Relaxed crystal structures

YH2Cl (R-3m), relaxed in r2SCAN+D4:
{"group": "R-3m", "cell": {"a": 3.688, "c": 29.464}, "sites": [["Y", "6c", 0, 0, 0.112], ["H", "6c", 0, 0, 0.1869], ["H", "6c", 0, 0, 0.4527], ["Cl", "6c", 0, 0, 0.2813]]}

Y2H5Cl (R3m), relaxed in r2SCAN+D4:
{"group": "R3m", "cell": {"a": 3.643, "c": 25.927}, "sites": [["Y", "3a", 0, 0, 0.0726], ["Y", "3a", 0, 0, 0.8641], ["H", "3a", 0, 0, 0.4142], ["H", "3a", 0, 0, 0.7777], ["H", "3a", 0, 0, 0.1559], ["H", "3a", 0, 0, 0.5291], ["H", "3a", 0, 0, 0.2365], ["Cl", "3a", 0, 0, 0.6694]]}

Y2H5Cl (P3m1), relaxed in r2SCAN+D4:
{"group": "P3m1", "cell": {"a": 3.658, "c": 8.175}, "sites": [["Y", "1a", 0, 0, 0.217], ["Y", "1c", "2/3", "1/3", 0.6149], ["H", "1b", "1/3", "2/3", 0.2395], ["H", "1c", "2/3", "1/3", 0.3333], ["H", "1a", 0, 0, 0.4777], ["H", "1b", "1/3", "2/3", 0.6108], ["H", "1a", 0, 0, 0.7258], ["Cl", "1c", "2/3", "1/3", -0.0074]]}

YPtCl7 (R3), relaxed in r2SCAN+D4:
{"group": "R3", "cell": {"a": 6.588, "c": 19.888}, "sites": [["Pt", "3a", 0, 0, 0], ["Y", "3a", 0, 0, 0.3682], ["Cl", "3a", 0, 0, 0.4927], ["Cl", "9b", 0.3199, 0.2493, 0.0666], ["Cl", "9b", 0.0793, 0.3294, -0.0635]]}

YTiCl7 (R3), relaxed in r2SCAN+D4:
{"group": "R3", "cell": {"a": 6.582, "c": 19.794}, "sites": [["Ti", "3a", 0, 0, 0.002], ["Y", "3a", 0, 0, 0.3757], ["Cl", "3a", 0, 0, 0.5009], ["Cl", "9b", 0.3182, 0.2528, 0.0729], ["Cl", "9b", 0.0837, 0.3315, -0.0599]]}

YSeCl7 (R3), relaxed in r2SCAN+D4:
{"group": "R3", "cell": {"a": 6.675, "c": 19.977}, "sites": [["Se", "3a", 0, 0, 0], ["Y", "3a", 0, 0, 0.3713], ["Cl", "3a", 0, 0, 0.4952], ["Cl", "9b", 0.323, 0.2593, 0.0702], ["Cl", "9b", 0.0817, 0.3394, -0.0629]]}

AlSeCl7 (R3m), relaxed in r2SCAN+D4:
{"group": "R3m", "cell": {"a": 7.254, "c": 19.976}, "sites": [["Al", "3a", 0, 0, 0], ["Se", "3a", 0, 0, 0.2774], ["Cl", "3a", 0, 0, 0.8946], ["Cl", "9b", 0.1496, 0.8504, 0.224], ["Cl", "9b", 0.1598, 0.8402, 0.0408]]}

YPtCl7 (R3), relaxed in r2SCAN+rVV10:
{"group": "R3", "cell": {"a": 6.565, "c": 19.544}, "sites": [["Pt", "3a", 0, 0, 0], ["Y", "3a", 0, 0, 0.3686], ["Cl", "3a", 0, 0, 0.4953], ["Cl", "9b", 0.3217, 0.2485, 0.0678], ["Cl", "9b", 0.0814, 0.3301, -0.0649]]}

YZrCl7 (R3), relaxed in r2SCAN+D4:
{"group": "R3", "cell": {"a": 6.792, "c": 19.987}, "sites": [["Zr", "3a", 0, 0, 0.002], ["Y", "3a", 0, 0, 0.3774], ["Cl", "3a", 0, 0, 0.5009], ["Cl", "9b", 0.3224, 0.2659, 0.0751], ["Cl", "9b", 0.0809, 0.3464, -0.0584]]}

YCuCl4 (Pc), relaxed in r2SCAN+D4:
{"group": "Pc", "cell": {"a": 6.028, "b": 7.529, "c": 6.567, "beta": 90.25}, "sites": [["Y", "2a", 0, 0.1635, 0.25], ["Cu", "2a", 0.2896, 0.6318, 0.2315], ["Cl", "2a", 0.2727, 0.1056, 0.5726], ["Cl", "2a", 0.3086, 0.6319, 0.5764], ["Cl", "2a", 0.7877, 0.1138, 0.9053], ["Cl", "2a", 0.787, 0.6076, 0.9335]]}
